Relaxed surfaces of BeSnI4 (Cm)

Miller indices refer to the conventional cell with roughly a = 16.0 Å, b = 4.1 Å, c = 7.1 Å, beta = 114.9°. A slab's termination, or an adsorbate's site, needn't be the most stable one. Unless it was free, the lattice is the bulk crystal's, which may come from another functional.

A (001) slab (2 Be, 8 I and 2 Sn atoms), relaxed in r2SCAN+rVV10 with the first 5 atoms held:
12
Lattice="4.0791 0 0 2.0395 7.9015 0 0 0 25.0633" pbc="T T F"
I 2.04 6.198 10.17
I 4.079 2.182 11.204
I 4.079 7.892 13.86
I 2.04 3.819 14.233
Be 2.04 1.789 15.41
I 4.078 4.575 7.089
I 2.037 0.483 7.423
Be 4.072 6.372 8.655
Sn 2.04 2.996 9.177
Sn 2.039 6.329 16.011
I 4.083 1.627 16.908
I 4.077 5.607 18.095

A (001) slab (3 Be, 12 I and 3 Sn atoms), relaxed in r2SCAN+rVV10 with the first 6 atoms held:
18
Lattice="4.0791 0 0 2.0395 7.9015 0 0 0 31.783" pbc="T T F"
I 4.079 7.892 13.86
I 2.04 3.819 14.233
Be 2.04 1.789 15.41
Sn 2.04 6.335 15.937
I 4.079 1.619 16.89
I 4.079 5.504 17.923
I 4.081 4.557 6.861
I 2.045 0.485 7.193
Be 4.083 6.367 8.411
Sn 2.041 2.994 8.969
I 2.047 6.197 9.921
I 4.079 2.229 11.022
I 2.038 3.279 20.768
I 2.039 7.197 21.092
Be 2.04 5.145 22.257
Sn 4.077 1.772 22.938
I 4.082 4.996 23.761
I 2.036 1.056 25.026
